Relaxed surfaces of CuLaO2 (R-3m)

Miller indices refer to the conventional cell with roughly a = 3.8 Å, c = 17.1 Å. A slab's termination, or an adsorbate's site, needn't be the most stable one. Unless it was free, the lattice is the bulk crystal's, which may come from another functional.

A (01-12) slab (5 Cu, 5 La and 10 O atoms), relaxed in r2SCAN+rVV10:
20
Lattice="3.837 0 0 0 6.0739 0 0 0 29.335" pbc="T T F"
O 0 1.982 8.068
La 1.918 0.783 8.583
Cu 0 3.669 8.641
O 0 5.388 9.148
O 1.918 0.789 10.932
Cu 1.918 2.463 11.586
La 0 5.468 11.569
O 1.918 4.131 12.239
O 0 5.628 14.015
Cu 0 1.226 14.667
La 1.918 4.263 14.667
O 0 2.898 15.32
O 1.918 4.395 17.096
Cu 1.918 6.064 17.749
La 0 3.058 17.766
O 1.918 1.663 18.403
O 0 3.138 20.186
Cu 0 4.857 20.694
La 1.918 1.669 20.752
O 0 0.47 21.267

A (01-12) slab (7 Cu, 7 La and 14 O atoms), relaxed in r2SCAN+rVV10 with the first 10 atoms held:
28
Lattice="3.837 0 0 0 6.0739 0 0 0 35.523" pbc="T T F"
Cu 0 1.226 14.667
La 1.918 4.263 14.667
O 0 2.91 15.327
O 1.918 4.405 17.102
Cu 1.918 0.014 17.762
La 0 3.051 17.762
O 1.918 1.698 18.421
O 0 3.193 20.196
La 1.918 1.839 20.856
Cu 0 4.876 20.856
O 0 1.987 8.07
La 1.918 0.787 8.581
Cu 0 3.675 8.642
O 0 5.394 9.147
O 1.918 0.796 10.932
Cu 1.918 2.47 11.583
La 0 5.475 11.568
O 1.918 4.139 12.234
O 0 5.631 14.011
O 0 0.471 21.512
O 1.918 1.964 23.289
Cu 1.918 3.632 23.94
La 0 0.627 23.955
O 1.918 5.307 24.591
O 0 0.708 26.376
Cu 0 2.428 26.881
La 1.918 5.315 26.942
O 0 4.116 27.453
